Relaxed structures from a DFT study of As on N's site at the threading edge (a-type) dislocation in GaN (P63mc)

They can include metastable forms and reference structures, such as a clean host or a free molecule. Learned potentials proposed many of the starting structures, and made any amorphous part.

The defect in the dipole's cell (AsGa340N339), relaxed in r2SCAN:
680
Lattice="27.1054 0 -0.0001 1.511 27.6512 -0.0001 0 0 10.3674" pbc="T T T"
Ga 16.183 1.618 0.003
Ga 19.52 1.553 0.003
Ga 22.859 1.597 0.002
Ga 12.805 1.785 0.005
Ga 26.248 1.75 0.002
Ga 2.555 1.934 0.002
Ga 9.418 1.953 0.004
Ga 5.992 2.123 0
Ga 17.881 4.29 0.002
Ga 21.162 4.274 0.001
Ga 24.466 4.346 -0.001
Ga 14.588 4.387 0
Ga 4.121 4.732 0.003
Ga 7.862 4.756 0.005
Ga 19.523 7.005 0.002
Ga 22.721 7.025 0
Ga 16.333 7.07 0.002
Ga 13.164 7.209 0
Ga 10.041 7.405 0.001
Ga 17.975 9.797 0.006
Ga 21.077 9.76 0.004
Ga 24.172 9.834 0.003
Ga 14.909 9.937 0.006
Ga 27.201 10.032 0.002
Ga 11.897 10.131 0.006
Ga 8.97 10.417 0
Ga 19.523 12.525 0.007
Ga 22.592 12.539 0.003
Ga 16.492 12.675 0.008
Ga 25.601 12.744 -0.001
Ga 13.504 12.896 0.007
Ga 10.53 13.124 0.006
Ga 4.457 13.261 0.001
Ga 7.518 13.284 0.003
Ga 18.038 15.377 0.007
Ga 15.081 15.664 0.01
Ga 12.082 15.863 0.01
Ga 2.906 15.968 0.002
Ga 9.05 16.013 0.008
Ga 5.975 16.052 0.004
Ga 16.738 18.422 0.014
Ga 13.696 18.606 0.015
Ga 1.296 18.679 0.001
Ga 10.623 18.747 0.01
Ga 4.39 18.793 0.004
Ga 7.512 18.814 0.007
Ga 15.5 21.308 0.01
Ga 2.685 21.491 0.001
Ga 9.113 21.544 0.006
Ga 12.315 21.454 0.008
Ga 5.901 21.558 0.004
Ga 21.016 23.701 0.013
Ga 24.559 23.92 0.002
Ga 17.455 24 0.011
Ga 14.115 24.098 0.009
Ga 27.96 24.106 0.001
Ga 4.202 24.246 0.002
Ga 10.796 24.234 0.006
Ga 7.504 24.288 0.004
Ga 19.338 26.503 0.004
Ga 22.72 26.492 0.002
Ga 15.909 26.702 0.009
Ga 26.143 26.665 0.004
Ga 2.445 26.843 0.003
Ga 12.538 26.851 0.006
Ga 5.833 26.995 0.002
Ga 9.169 26.997 0.004
Ga 19.625 17.924 0.07
Ga 18.559 21.353 0.118
N 21.08 9.766 1.948
N 24.174 9.844 1.946
N 27.214 10.044 1.944
N 3.037 10.371 1.926
N 8.944 10.419 1.929
N 5.989 10.648 1.904
N 19.528 12.544 1.941
N 22.58 12.562 1.936
N 16.502 12.691 1.949
N 25.587 12.762 1.938
N 1.44 13.06 1.937
N 10.535 13.136 1.944
N 4.441 13.29 1.932
N 7.529 13.313 1.934
N 21.044 15.263 1.914
N 18.04 15.402 1.938
N 24.029 15.456 1.927
N 26.981 15.774 1.937
N 2.892 15.986 1.94
N 9.061 16.031 1.946
N 5.974 16.067 1.943
N 22.487 18.107 1.894
N 25.374 18.488 1.929
N 1.295 18.691 1.942
N 4.39 18.8 1.947
N 23.481 21.163 1.93
N 19.52 1.527 1.968
N 16.187 1.589 1.969
N 22.856 1.568 1.968
N 26.25 1.721 1.967
N 12.806 1.755 1.97
N 2.559 1.908 1.97
N 9.414 1.93 1.972
N 5.991 2.089 1.977
N 17.88 4.274 1.964
N 21.164 4.257 1.963
N 24.472 4.327 1.963
N 14.582 4.371 1.966
N 0.73 4.489 1.966
N 11.236 4.54 1.969
N 4.167 4.705 1.975
N 7.814 4.729 1.977
N 19.524 7.001 1.957
N 22.735 7.02 1.956
N 16.322 7.069 1.959
N 25.957 7.134 1.956
N 13.118 7.211 1.961
N 2.094 7.354 1.954
N 9.89 7.416 1.958
N 5.213 7.794 1.954
N 6.781 7.807 1.956
N 17.978 9.805 1.951
N 14.905 9.948 1.953
N 11.879 10.145 1.951
N 13.511 12.915 1.952
N 15.085 15.683 1.955
N 12.089 15.88 1.952
N 19.559 18.039 1.975
N 16.69 18.438 1.95
N 13.68 18.624 1.957
N 7.513 18.821 1.951
N 10.622 18.758 1.953
N 18.521 21.194 2.03
N 15.461 21.308 1.961
N 26.6 21.34 1.95
N 2.691 21.484 1.953
N 9.11 21.54 1.959
N 12.301 21.454 1.961
N 5.903 21.552 1.956
N 21.021 23.636 1.983
N 17.483 23.913 1.976
N 24.563 23.895 1.967
N 14.119 24.073 1.97
N 27.963 24.081 1.961
N 4.202 24.225 1.962
N 10.799 24.217 1.967
N 7.505 24.272 1.964
N 19.342 26.462 1.975
N 22.713 26.456 1.974
N 26.142 26.632 1.968
N 15.921 26.654 1.973
N 2.444 26.813 1.966
N 12.542 26.823 1.97
N 5.83 26.969 1.969
N 9.174 26.973 1.971
Ga 19.89 19.919 2.416
Ga 22.137 19.937 2.465
Ga 17.846 0.675 2.596
Ga 21.191 0.667 2.595
Ga 14.46 0.84 2.6
Ga 24.585 0.819 2.595
Ga 0.888 0.998 2.596
Ga 11.075 1.011 2.599
Ga 4.306 1.171 2.594
Ga 7.675 1.176 2.595
Ga 16.214 3.438 2.596
Ga 19.519 3.376 2.596
Ga 22.83 3.416 2.595
Ga 12.874 3.595 2.597
Ga 26.186 3.559 2.595
Ga 2.483 3.748 2.599
Ga 9.493 3.773 2.601
Ga 5.993 3.968 2.601
Ga 17.908 6.117 2.597
Ga 21.135 6.099 2.595
Ga 14.683 6.215 2.597
Ga 24.375 6.168 2.594
Ga 0.531 6.325 2.593
Ga 11.446 6.38 2.596
Ga 3.82 6.528 2.595
Ga 8.173 6.554 2.598
Ga 19.521 8.839 2.598
Ga 16.401 8.909 2.6
Ga 22.653 8.857 2.597
Ga 25.762 8.969 2.597
Ga 13.322 9.054 2.601
Ga 1.704 9.179 2.598
Ga 10.291 9.248 2.602
Ga 4.613 9.55 2.592
Ga 7.38 9.569 2.593
Ga 17.98 11.636 2.6
Ga 21.061 11.594 2.596
Ga 24.139 11.675 2.594
Ga 14.943 11.79 2.602
Ga 27.159 11.886 2.592
Ga 11.947 11.997 2.599
Ga 3.012 12.192 2.593
Ga 8.975 12.24 2.597
Ga 5.991 12.404 2.595
Ga 19.514 14.361 2.595
Ga 22.584 14.377 2.589
Ga 16.493 14.521 2.603
Ga 25.592 14.595 2.588
Ga 13.525 14.763 2.6
Ga 1.445 14.891 2.591
Ga 10.531 14.967 2.599
Ga 4.452 15.094 2.596
Ga 7.511 15.117 2.598
Ga 21.054 17.054 2.58
Ga 18.026 17.212 2.615
Ga 24.024 17.279 2.575
Ga 15.124 17.53 2.603
Ga 26.947 17.611 2.587
Ga 12.112 17.717 2.602
Ga 2.87 17.808 2.594
Ga 5.957 17.887 2.596
Ga 9.053 17.854 2.599
Ga 16.931 20.254 2.626
Ga 25.102 20.303 2.584
Ga 1.133 20.514 2.589
Ga 13.836 20.456 2.602
Ga 4.316 20.626 2.592
Ga 7.504 20.649 2.595
Ga 10.683 20.588 2.598
Ga 22.911 22.922 2.585
Ga 19.14 22.956 2.622
Ga 15.743 23.129 2.597
Ga 26.325 23.153 2.585
Ga 2.567 23.311 2.589
Ga 12.421 23.285 2.596
Ga 5.865 23.385 2.593
Ga 9.139 23.374 2.595
Ga 21.029 25.544 2.594
Ga 17.581 25.741 2.604
Ga 24.473 25.725 2.594
Ga 14.191 25.907 2.599
Ga 27.888 25.91 2.593
Ga 4.168 26.063 2.593
Ga 7.502 26.114 2.594
Ga 10.828 26.058 2.596
N 17.911 6.122 4.55
N 21.128 6.106 4.548
N 14.708 6.215 4.549
N 24.35 6.173 4.546
N 0.45 6.317 4.543
N 11.532 6.366 4.546
N 3.564 6.487 4.524
N 8.438 6.511 4.526
N 19.517 8.834 4.542
N 16.403 8.9 4.544
N 22.646 8.852 4.54
N 13.34 9.039 4.543
N 25.746 8.958 4.537
N 1.667 9.159 4.533
N 10.334 9.224 4.538
N 4.542 9.535 4.504
N 7.456 9.554 4.506
N 17.969 11.622 4.539
N 21.06 11.583 4.535
N 24.147 11.66 4.532
N 14.937 11.776 4.543
N 27.165 11.871 4.533
N 11.945 11.977 4.542
N 3.01 12.186 4.524
N 8.982 12.233 4.529
N 5.994 12.368 4.515
N 19.501 14.336 4.527
N 22.596 14.353 4.52
N 16.49 14.515 4.541
N 25.6 14.585 4.526
N 13.518 14.744 4.545
N 1.453 14.881 4.53
N 10.526 14.956 4.54
N 4.459 15.077 4.53
N 7.505 15.101 4.533
N 21.054 16.985 4.486
N 18.059 17.222 4.533
N 24.004 17.276 4.503
N 26.933 17.602 4.53
N 12.119 17.707 4.548
N 2.865 17.8 4.536
N 9.051 17.845 4.543
N 5.955 17.881 4.54
N 20.237 19.848 4.509
N 21.813 19.857 4.505
N 24.952 20.294 4.535
N 28.191 20.515 4.545
N 4.301 20.63 4.547
N 7.504 20.652 4.549
N 17.842 0.697 4.563
N 21.194 0.693 4.562
N 24.584 0.847 4.558
N 14.463 0.86 4.562
N 0.887 1.027 4.56
N 11.078 1.033 4.563
N 4.311 1.204 4.565
N 7.671 1.206 4.566
N 19.518 3.392 4.556
N 22.828 3.436 4.555
N 16.214 3.454 4.557
N 12.883 3.608 4.558
N 26.177 3.579 4.555
N 2.47 3.763 4.563
N 9.508 3.783 4.565
N 5.994 4.027 4.577
N 15.144 17.516 4.55
N 17.101 20.239 4.564
N 13.893 20.452 4.561
N 10.698 20.589 4.554
N 19.199 22.969 4.575
N 22.858 22.956 4.557
N 15.77 23.132 4.566
N 26.302 23.168 4.553
N 2.559 23.328 4.553
N 12.43 23.295 4.56
N 5.863 23.399 4.554
N 9.141 23.386 4.556
N 21.029 25.577 4.572
N 17.591 25.753 4.569
N 24.467 25.751 4.561
N 14.197 25.925 4.563
N 27.884 25.937 4.557
N 4.17 26.09 4.559
N 7.503 26.134 4.559
N 10.827 26.08 4.562
Ga 4.886 7.711 5.088
Ga 7.112 7.73 5.091
Ga 19.65 18.067 5.127
Ga 18.829 21.126 5.127
Ga 19.519 1.55 5.186
Ga 16.185 1.613 5.188
Ga 22.859 1.597 5.186
Ga 26.247 1.749 5.186
Ga 12.811 1.776 5.188
Ga 2.554 1.933 5.186
Ga 9.42 1.95 5.188
Ga 5.992 2.122 5.184
Ga 17.88 4.288 5.186
Ga 21.162 4.274 5.185
Ga 24.465 4.346 5.183
Ga 14.589 4.385 5.185
Ga 0.711 4.503 5.18
Ga 11.257 4.548 5.182
Ga 4.121 4.732 5.187
Ga 7.863 4.755 5.189
Ga 19.523 7.006 5.186
Ga 22.721 7.026 5.184
Ga 16.333 7.071 5.186
Ga 25.912 7.137 5.182
Ga 13.165 7.209 5.184
Ga 1.948 7.346 5.182
Ga 10.042 7.403 5.184
Ga 17.975 9.799 5.19
Ga 21.077 9.762 5.188
Ga 24.169 9.839 5.187
Ga 14.911 9.939 5.19
Ga 27.198 10.036 5.185
Ga 11.897 10.131 5.19
Ga 3.015 10.37 5.181
Ga 8.97 10.416 5.184
Ga 5.992 10.572 5.171
Ga 19.522 12.531 5.189
Ga 22.586 12.55 5.186
Ga 16.497 12.684 5.192
Ga 25.595 12.754 5.182
Ga 13.504 12.895 5.191
Ga 1.449 13.051 5.183
Ga 10.53 13.124 5.189
Ga 4.455 13.262 5.185
Ga 7.517 13.285 5.187
Ga 21.045 15.236 5.188
Ga 18.053 15.404 5.199
Ga 24.027 15.454 5.176
Ga 15.081 15.663 5.194
Ga 26.987 15.76 5.181
Ga 12.083 15.863 5.194
Ga 2.901 15.969 5.186
Ga 9.05 16.013 5.191
Ga 5.973 16.053 5.188
Ga 22.422 18.096 5.159
Ga 16.73 18.41 5.215
Ga 25.336 18.468 5.181
Ga 13.699 18.605 5.198
Ga 1.279 18.678 5.185
Ga 10.624 18.747 5.194
Ga 4.383 18.793 5.188
Ga 7.51 18.814 5.19
Ga 23.22 21.127 5.159
Ga 15.561 21.291 5.202
Ga 26.512 21.33 5.176
Ga 2.663 21.487 5.183
Ga 9.115 21.543 5.19
Ga 12.33 21.451 5.193
Ga 5.895 21.557 5.187
Ga 21.031 23.698 5.203
Ga 17.508 23.91 5.2
Ga 24.548 23.908 5.189
Ga 14.132 24.083 5.191
Ga 27.952 24.098 5.184
Ga 4.198 24.242 5.185
Ga 10.801 24.231 5.189
Ga 7.504 24.286 5.187
Ga 19.341 26.493 5.19
Ga 22.719 26.49 5.187
Ga 15.927 26.673 5.191
Ga 26.14 26.661 5.187
Ga 2.443 26.84 5.186
Ga 12.544 26.844 5.19
Ga 5.833 26.994 5.186
Ga 9.17 26.995 5.187
N 19.587 18.08 7.036
N 17.88 4.274 7.147
N 21.164 4.257 7.146
N 24.472 4.327 7.147
N 14.583 4.371 7.149
N 0.731 4.489 7.149
N 19.524 7.001 7.141
N 22.734 7.02 7.14
N 16.322 7.069 7.143
N 25.957 7.134 7.14
N 13.119 7.212 7.144
N 2.094 7.353 7.138
N 9.89 7.416 7.141
N 5.213 7.794 7.138
N 6.781 7.807 7.139
N 17.978 9.807 7.135
N 21.08 9.767 7.131
N 24.174 9.845 7.129
N 14.907 9.951 7.137
N 27.215 10.043 7.127
N 11.879 10.146 7.135
N 3.038 10.371 7.109
N 8.944 10.419 7.112
N 5.99 10.648 7.087
N 19.529 12.547 7.124
N 22.579 12.564 7.119
N 16.505 12.698 7.132
N 25.589 12.759 7.121
N 13.513 12.917 7.136
N 1.441 13.06 7.121
N 10.536 13.136 7.128
N 4.442 13.29 7.115
N 7.53 13.313 7.118
N 21.044 15.272 7.107
N 18.052 15.421 7.129
N 24.036 15.45 7.107
N 15.089 15.688 7.139
N 26.983 15.774 7.121
N 12.092 15.881 7.135
N 2.894 15.986 7.123
N 9.062 16.031 7.13
N 5.976 16.067 7.127
N 22.507 18.085 7.069
N 25.38 18.488 7.116
N 13.689 18.622 7.14
N 1.299 18.691 7.124
N 4.392 18.8 7.13
N 7.516 18.821 7.134
N 10.626 18.758 7.137
N 18.575 21.184 7.051
N 23.513 21.178 7.082
N 26.611 21.345 7.122
N 2.696 21.485 7.134
N 9.114 21.54 7.142
N 12.31 21.452 7.144
N 5.906 21.552 7.139
N 27.965 24.082 7.144
N 4.203 24.225 7.146
N 10.801 24.216 7.15
N 7.506 24.271 7.148
N 2.445 26.814 7.149
N 19.519 1.527 7.151
N 16.187 1.588 7.154
N 22.856 1.568 7.151
N 26.25 1.722 7.15
N 12.807 1.754 7.152
N 2.559 1.908 7.153
N 9.414 1.93 7.155
N 5.992 2.089 7.161
N 11.236 4.54 7.152
N 4.167 4.705 7.158
N 7.814 4.729 7.16
N 16.704 18.449 7.153
N 15.486 21.307 7.15
N 21.027 23.63 7.181
N 17.484 23.904 7.159
N 24.567 23.898 7.153
N 14.12 24.072 7.151
N 19.345 26.46 7.161
N 22.713 26.455 7.158
N 26.143 26.633 7.151
N 15.922 26.651 7.153
N 12.543 26.823 7.153
N 5.83 26.969 7.153
N 9.174 26.972 7.154
Ga 19.944 19.943 7.462
Ga 22.205 19.918 7.605
Ga 21.042 17.077 7.747
Ga 17.847 0.674 7.78
Ga 21.191 0.667 7.778
Ga 14.46 0.839 7.78
Ga 24.586 0.82 7.779
Ga 0.889 0.999 7.78
Ga 11.075 1.011 7.782
Ga 4.307 1.172 7.778
Ga 7.675 1.176 7.779
Ga 16.214 3.438 7.78
Ga 19.519 3.376 7.779
Ga 22.83 3.416 7.778
Ga 12.874 3.595 7.78
Ga 26.186 3.56 7.778
Ga 2.483 3.748 7.783
Ga 9.493 3.773 7.784
Ga 5.993 3.968 7.784
Ga 17.908 6.118 7.78
Ga 21.135 6.099 7.779
Ga 14.684 6.215 7.78
Ga 24.375 6.168 7.778
Ga 0.531 6.325 7.777
Ga 11.446 6.38 7.779
Ga 3.82 6.528 7.778
Ga 8.174 6.555 7.781
Ga 19.521 8.84 7.782
Ga 16.401 8.911 7.784
Ga 22.653 8.858 7.78
Ga 25.761 8.969 7.78
Ga 13.323 9.055 7.785
Ga 1.705 9.178 7.782
Ga 10.292 9.248 7.785
Ga 4.614 9.55 7.776
Ga 7.38 9.569 7.777
Ga 17.981 11.639 7.783
Ga 21.062 11.596 7.779
Ga 24.139 11.675 7.777
Ga 14.946 11.794 7.784
Ga 27.16 11.884 7.776
Ga 11.949 11.998 7.782
Ga 3.013 12.192 7.777
Ga 8.976 12.24 7.78
Ga 5.992 12.404 7.779
Ga 19.516 14.364 7.779
Ga 22.587 14.381 7.77
Ga 16.501 14.532 7.783
Ga 25.596 14.59 7.77
Ga 13.529 14.766 7.784
Ga 1.447 14.891 7.775
Ga 10.533 14.968 7.782
Ga 4.453 15.094 7.779
Ga 7.512 15.117 7.782
Ga 18.078 17.25 7.773
Ga 24.037 17.266 7.76
Ga 15.138 17.535 7.792
Ga 26.954 17.61 7.772
Ga 12.118 17.718 7.784
Ga 2.873 17.808 7.777
Ga 5.959 17.887 7.78
Ga 9.056 17.854 7.782
Ga 16.999 20.283 7.776
Ga 25.124 20.309 7.76
Ga 1.141 20.516 7.767
Ga 13.852 20.455 7.778
Ga 4.319 20.627 7.774
Ga 7.507 20.649 7.778
Ga 10.688 20.588 7.779
Ga 19.124 22.924 7.781
Ga 22.921 22.916 7.778
Ga 15.741 23.132 7.778
Ga 26.33 23.154 7.768
Ga 2.57 23.311 7.772
Ga 12.422 23.284 7.778
Ga 5.866 23.385 7.776
Ga 9.14 23.374 7.778
Ga 21.029 25.538 7.779
Ga 17.581 25.739 7.777
Ga 24.474 25.727 7.776
Ga 14.192 25.907 7.78
Ga 27.889 25.911 7.776
Ga 4.169 26.063 7.776
Ga 7.503 26.113 7.778
Ga 10.829 26.057 7.779
N 22.203 19.833 9.645
N 17.844 0.705 9.747
N 21.194 0.695 9.746
N 14.454 0.88 9.743
N 24.585 0.85 9.742
N 0.888 1.029 9.743
N 11.075 1.038 9.746
N 4.312 1.206 9.748
N 7.67 1.208 9.749
N 19.519 3.394 9.74
N 22.828 3.436 9.739
N 16.215 3.457 9.741
N 12.88 3.615 9.741
N 26.178 3.58 9.739
N 2.471 3.764 9.747
N 9.506 3.785 9.749
N 17.911 6.122 9.733
N 21.129 6.106 9.732
N 14.708 6.216 9.733
N 24.35 6.173 9.73
N 0.451 6.316 9.726
N 11.53 6.368 9.729
N 3.564 6.486 9.707
N 8.438 6.511 9.71
N 19.517 8.833 9.726
N 16.402 8.899 9.727
N 22.647 8.851 9.723
N 13.339 9.038 9.726
N 25.748 8.955 9.72
N 1.669 9.157 9.716
N 10.334 9.225 9.721
N 4.543 9.534 9.688
N 7.456 9.554 9.69
N 17.968 11.619 9.722
N 21.061 11.579 9.718
N 24.153 11.653 9.715
N 14.934 11.771 9.725
N 27.171 11.865 9.716
N 11.944 11.977 9.726
N 3.012 12.184 9.708
N 8.982 12.233 9.712
N 5.995 12.367 9.698
N 19.503 14.33 9.71
N 22.614 14.338 9.701
N 16.477 14.502 9.72
N 25.617 14.569 9.708
N 13.518 14.746 9.729
N 1.461 14.877 9.713
N 10.526 14.956 9.723
N 4.463 15.076 9.713
N 7.506 15.1 9.716
N 21.077 16.969 9.671
N 18.051 17.195 9.706
N 24.055 17.242 9.688
N 15.147 17.522 9.736
N 26.959 17.595 9.713
N 12.118 17.706 9.731
N 2.877 17.797 9.719
N 9.052 17.844 9.727
N 5.959 17.88 9.723
N 17.059 20.289 9.746
N 25.076 20.303 9.715
N 1.127 20.516 9.725
N 13.867 20.452 9.738
N 4.314 20.63 9.729
N 10.691 20.588 9.735
N 7.506 20.652 9.732
N 22.883 22.946 9.75
N 26.318 23.174 9.738
N 2.566 23.331 9.737
N 12.422 23.299 9.744
N 5.865 23.401 9.737
N 9.139 23.387 9.74
N 17.567 25.814 9.742
N 24.471 25.759 9.743
N 14.188 25.937 9.746
N 27.888 25.943 9.741
N 4.172 26.093 9.742
N 7.502 26.136 9.743
N 10.824 26.083 9.745
N 5.994 4.028 9.76
As 20.333 20.036 9.804
N 19.101 23.077 9.753
N 15.745 23.154 9.751
N 21.029 25.58 9.756
Ga 4.887 7.71 10.272
Ga 7.112 7.73 10.275
Ga 0.711 4.503 10.364
Ga 11.255 4.552 10.366
Ga 25.913 7.135 10.365
Ga 1.948 7.345 10.365
Ga 3.016 10.369 10.364
Ga 5.992 10.572 10.354
Ga 1.452 13.048 10.366
Ga 21.062 15.212 10.362
Ga 24.047 15.432 10.363
Ga 26.996 15.756 10.363
Ga 22.484 18.052 10.352
Ga 25.369 18.467 10.359
Ga 23.398 21.138 10.356
Ga 26.577 21.34 10.365
